Relaxed point defects in CaYTiAlO6 (P21)

Each is one defect in a periodic cell, named by the atoms that it adds and removes. Nearby atoms may have rearranged, and its site needn't be the most stable one. Unless it was free, the lattice is the bulk crystal's, which may come from another functional.

One interstitial Cu atom (Al8Ca8CuO48Ti8Y8, charge +1), loosely relaxed in r2SCAN:
81
Lattice="-10.5292 0 -0.0001 -5.2541 5.383 7.517 5.2541 5.383 -7.517" pbc="T T T"
O 0.286 4.308 -5.85
O -5.036 4.279 -5.82
Al -6.564 5.369 -5.634
Al -1.235 5.25 -5.525
O 2.448 6.497 -5.309
O -2.373 3.818 -5.195
O 2.893 3.842 -5.25
O -2.803 6.496 -5.117
O -0.799 5.498 -3.762
O -6.13 5.574 -3.803
Y -6.634 7.848 -3.776
O -4.403 2.782 -3.717
O 0.901 2.814 -3.718
Y -3.9 5.074 -3.722
Y 1.42 5.081 -3.749
Y -1.37 7.796 -3.746
O -7.661 3.845 -2.266
O -2.856 6.543 -2.252
O -8.126 6.556 -2.267
O -2.419 3.789 -2.248
Al -9.195 2.682 -1.878
Al -3.928 2.67 -1.905
Ti -6.547 5.466 -1.874
Al 1.3 8.048 -1.898
Al -3.956 8.088 -1.889
Ti -1.263 5.376 -1.813
O -4.962 4.327 -1.678
O -5.481 7.036 -1.666
O -5.5 1.613 -1.632
O -0.2 1.576 -1.608
O 0.259 4.243 -1.625
O -0.21 6.968 -1.628
O -3.62 2.61 -0.053
O -8.772 2.766 -0.058
Ca -6.188 3.239 -0.099
Ca -3.959 0.202 -0.005
Ca -1.289 2.902 -0.013
O -1.671 5.293 0.035
O -6.9 5.41 0.018
Ca -9.222 5.562 0
Ca -3.942 5.654 -0.017
O -8.876 8.019 -0.033
O -3.575 8.005 -0.037
Ca -6.555 8.211 0.005
Ca -1.279 8.232 0.011
O -1.616 10.632 0.023
O -6.956 10.492 0.066
Cu -7.593 1.432 0.497
O -10.725 1.558 1.58
O -5.56 1.568 1.576
O -10.308 4.301 1.639
O -5.007 4.332 1.627
O -10.755 6.93 1.653
O -5.486 6.975 1.664
Ti -3.965 2.666 1.828
Ti -9.227 8.047 1.837
Ti -3.944 8.069 1.827
Ti -9.25 2.727 1.853
Al -11.833 5.369 1.872
Al -6.554 5.402 1.894
O -2.394 3.834 2.234
O -2.799 6.498 2.24
O -7.65 3.877 2.277
O -8.066 6.507 2.252
O -4.378 2.771 3.745
Y -3.876 5.094 3.741
O -11.412 5.478 3.737
O -6.109 5.525 3.729
O -9.672 2.857 3.777
Y -9.172 5.128 3.751
Y -11.893 7.777 3.76
Y -6.58 7.79 3.783
O -12.99 3.812 5.245
O -7.724 3.821 5.245
O -13.391 6.532 5.248
O -8.117 6.526 5.267
Ti -11.807 5.377 5.697
Ti -6.581 5.364 5.651
O -5.065 4.184 5.779
O -10.267 4.281 5.881
Ca -14.766 5.391 7.428

One interstitial Cu atom (Al8Ca8CuO48Ti8Y8, charge +3), loosely relaxed in r2SCAN:
81
Lattice="-10.5292 0 -0.0001 -5.2541 5.383 7.517 5.2541 5.383 -7.517" pbc="T T T"
O -5.047 4.328 -5.854
O 0.218 4.282 -5.88
Al -6.578 5.354 -5.63
Al -1.302 5.355 -5.627
O 2.866 3.84 -5.284
O 2.448 6.527 -5.341
O -2.407 3.876 -5.213
O -2.817 6.483 -5.235
O 0.893 2.758 -3.777
Y 1.464 5.091 -3.807
O -6.199 5.532 -3.793
O -0.826 5.488 -3.757
Y -6.684 7.818 -3.755
O -4.411 2.811 -3.741
Y -3.966 5.083 -3.716
Y -1.316 7.838 -3.734
O -7.703 3.792 -2.29
O -2.47 3.825 -2.239
O -2.845 6.51 -2.217
O -8.152 6.555 -2.219
Al 1.34 2.605 -1.992
Al -4.022 2.686 -1.902
Ti -1.327 5.401 -1.941
Al 1.306 8.115 -1.894
O 0.275 4.17 -1.767
Ti -6.548 5.382 -1.828
Al -3.969 8.068 -1.848
O -5.54 1.61 -1.703
O -5.02 4.282 -1.679
O -0.215 1.578 -1.65
O -5.483 6.974 -1.633
O -0.226 6.97 -1.589
O -8.952 2.772 -0.057
Ca -9.249 0.153 -0.035
Ca -4.05 0.17 -0.005
Ca -1.685 2.293 -0.003
O -3.823 2.615 -0.042
Ca -6.528 2.891 -0.011
Cu -10.357 3.97 0.002
O -1.373 4.976 0.045
O -6.922 5.262 0.033
Ca -4.003 5.551 0.013
Ca -9.035 6.002 -0.018
O -3.565 7.961 -0.049
O -8.815 8.171 -0.035
Ca -6.498 8.325 0
Ca -1.273 8.331 0.025
O -6.933 10.714 0.04
O -1.692 10.707 0.027
O -10.745 1.567 1.638
O -5.496 6.932 1.617
O -10.739 6.951 1.594
O -5.559 1.57 1.712
O -5.057 4.306 1.673
Ti -4.042 2.7 1.847
O -10.261 4.289 1.757
Ti -3.982 8.054 1.787
Al -11.826 5.351 1.919
Al -6.58 5.373 1.878
Ti -9.242 8.137 1.857
Ti -9.186 2.569 2.013
O -2.419 3.834 2.241
O -8.077 6.52 2.218
O -2.785 6.462 2.16
O -7.671 3.821 2.285
Y -3.885 5.12 3.715
O -11.369 5.491 3.711
O -6.167 5.503 3.728
Y -11.896 7.776 3.727
O -9.654 2.767 3.816
O -4.379 2.816 3.796
Y -9.115 5.149 3.799
Y -6.623 7.809 3.754
O -12.98 3.838 5.235
O -7.722 3.808 5.259
O -13.399 6.513 5.261
O -8.118 6.579 5.313
Ti -6.529 5.341 5.645
Ti -11.81 5.378 5.688
O -10.286 4.245 5.88
O -5.04 4.241 5.859

One interstitial Cu atom (Al8Ca8CuO48Ti8Y8, charge -1), loosely relaxed in r2SCAN:
81
Lattice="-10.5292 0 -0.0001 -5.2541 5.383 7.517 5.2541 5.383 -7.517" pbc="T T T"
O -5.037 4.298 -5.907
O 0.213 4.279 -5.939
Al -1.319 5.328 -5.663
Al -6.566 5.378 -5.66
O -2.387 3.813 -5.262
O 2.864 3.849 -5.291
O 2.455 6.478 -5.268
O -2.797 6.455 -5.216
Y -3.916 5.096 -3.765
Y 1.409 5.079 -3.767
O -0.82 5.37 -3.801
O -6.134 5.478 -3.791
Y -1.208 7.537 -3.752
Y -6.628 7.765 -3.771
O -4.442 2.804 -3.738
O 0.923 2.814 -3.739
O -2.455 3.784 -2.275
O -2.887 6.449 -2.256
O -8.128 6.499 -2.266
O -7.721 3.795 -2.23
O -7.695 9.103 -2.212
O -2.293 8.961 -2.009
Al -3.95 2.718 -1.851
Al -3.963 8.038 -1.855
Al 1.309 8.035 -1.873
Al 1.276 2.678 -1.843
Ti -1.301 5.311 -1.797
Ti -6.552 5.374 -1.815
O -5.475 1.554 -1.747
O -0.251 1.636 -1.65
O -0.211 6.938 -1.662
O -5.01 4.237 -1.623
O 0.259 4.237 -1.611
O -5.489 6.97 -1.619
O -3.583 2.554 -0.055
O -8.866 7.916 -0.058
Ca -3.956 0.19 -0.027
Ca -9.339 0.286 -0.021
O -8.86 2.627 -0.013
Ca -1.26 2.849 0.028
Ca -6.547 2.862 -0.014
O -6.932 5.284 0.027
O -1.702 5.253 0.045
Ca -9.241 5.555 0.026
Ca -3.997 5.613 -0.033
O -3.567 7.949 -0.042
Ca -6.558 8.271 -0.022
Ca -1.233 8.29 0.008
O -1.665 10.694 0.037
O -7.022 10.664 0.06
O -5.498 1.519 1.64
O -4.943 4.312 1.607
O -5.525 6.97 1.586
O -10.757 1.568 1.659
O -10.304 4.334 1.711
Ti -3.962 2.684 1.797
Al -1.373 5.343 1.847
O -10.784 6.9 1.751
Ti -9.198 8.116 1.786
Ti -3.994 8.065 1.773
Ti -9.21 2.732 1.878
Al -6.503 5.377 1.852
O -7.436 3.725 2.068
O -2.368 3.779 2.214
O -8.038 6.491 2.229
O -2.875 6.486 2.184
O -11.744 5.47 3.738
O -6.008 5.55 3.68
Y -9.641 5.883 3.721
O -9.655 2.764 3.833
O -4.337 2.777 3.778
Cu -8.04 4.11 3.798
Y -3.814 5.059 3.774
Y -12.058 7.817 3.753
Y -6.567 7.788 3.767
O -13.441 6.536 5.332
O -8.125 6.577 5.257
Ti -6.548 5.351 5.642
Ti -11.873 5.324 5.74
O -10.282 4.253 5.89
O -4.947 4.258 5.858

One interstitial Cu atom (Al8Ca8CuO48Ti8Y8, charge +2, atomic moments summing to 1 μB), loosely relaxed in r2SCAN:
81
Lattice="-10.5292 0 -0.0001 -5.2541 5.383 7.517 5.2541 5.383 -7.517" pbc="T T T"
O -5.047 4.334 -5.868
O 0.215 4.281 -5.876
Al -6.582 5.358 -5.624
Al -1.309 5.358 -5.623
O 2.867 3.842 -5.283
O 2.439 6.524 -5.329
O -2.409 3.873 -5.218
O -2.829 6.482 -5.242
O 0.905 2.741 -3.779
Y 1.427 5.077 -3.786
O -6.181 5.528 -3.79
O -0.848 5.497 -3.766
Y -6.662 7.81 -3.756
O -4.419 2.824 -3.744
Y -3.94 5.1 -3.715
Y -1.349 7.799 -3.731
O -7.68 3.781 -2.286
O -2.461 3.809 -2.244
O -2.842 6.506 -2.215
O -8.15 6.555 -2.229
Al 1.344 2.619 -1.971
Al -4.022 2.685 -1.905
Ti -1.3 5.377 -1.893
Al -3.964 8.057 -1.854
Al 1.302 8.114 -1.895
O 0.328 4.245 -1.802
Ti -6.545 5.38 -1.824
O -5.54 1.612 -1.696
O -0.232 1.607 -1.654
O -5.009 4.287 -1.672
O -5.489 6.978 -1.634
O -0.23 6.987 -1.588
O -8.903 2.661 -0.052
Ca -9.234 0.183 -0.029
Ca -4.061 0.17 -0.005
Ca -1.692 2.304 0.004
O -3.824 2.608 -0.04
Ca -6.532 2.891 -0.007
Cu -10.368 3.928 0
O -1.486 5.029 0.043
O -6.932 5.261 0.032
Ca -3.938 5.536 0.007
Ca -9.057 5.973 -0.017
O -3.566 7.964 -0.048
O -8.817 8.156 -0.037
Ca -6.503 8.32 -0.003
Ca -1.279 8.335 0.02
O -6.925 10.699 0.038
O -1.7 10.717 0.027
O -10.762 1.582 1.648
O -5.502 6.937 1.614
O -10.747 6.965 1.593
O -5.559 1.569 1.704
O -5.041 4.318 1.666
O -10.225 4.334 1.786
Ti -3.98 8.045 1.794
Ti -4.047 2.698 1.857
Al -11.819 5.345 1.904
Al -6.576 5.373 1.874
Ti -9.245 8.136 1.854
Ti -9.187 2.598 1.964
O -8.077 6.522 2.223
O -2.787 6.463 2.172
O -7.648 3.818 2.283
O -2.414 3.825 2.255
Y -3.881 5.121 3.717
O -11.386 5.504 3.721
O -6.157 5.514 3.727
Y -11.903 7.769 3.724
O -9.634 2.757 3.813
O -4.405 2.823 3.797
Y -9.135 5.124 3.776
Y -6.616 7.813 3.756
O -12.981 3.831 5.233
O -7.714 3.81 5.265
O -13.404 6.505 5.251
O -8.127 6.572 5.306
Ti -6.534 5.349 5.64
Ti -11.816 5.381 5.679
O -10.285 4.242 5.871
O -5.032 4.26 5.869
